Relaxed surfaces of Cu18OBe (R3m)

Miller indices refer to the conventional cell with roughly a = 2.6 Å, c = 117.9 Å. A slab's termination, or an adsorbate's site, needn't be the most stable one. Unless it was free, the lattice is the bulk crystal's, which may come from another functional.

A (0001) slab (1 Be, 18 Cu and 1 O atoms), relaxed in r2SCAN with the first 14 atoms held:
20
Lattice="2.5521 0 0 -1.276 2.2102 0 0 0 51.882" pbc="T T F"
Cu 0 0 13.186
Cu 1.276 0.737 15.235
Cu 0 1.473 17.287
Cu 0 0 19.337
Cu 1.276 0.737 21.387
Cu 0 1.473 23.437
Cu 0 0 25.487
Cu 1.276 0.737 27.537
Cu 0 1.473 29.587
Cu 0 0 31.637
Cu 1.276 0.737 33.689
Cu 0 1.473 35.738
Cu 0 0 37.788
Cu 1.276 0.737 39.831
Cu 0 0 7.051
Cu 1.276 0.737 9.08
Cu 0 1.473 11.129
Cu 0 1.473 41.86
Be 1.276 0.737 44.885
O 0 1.473 44.912
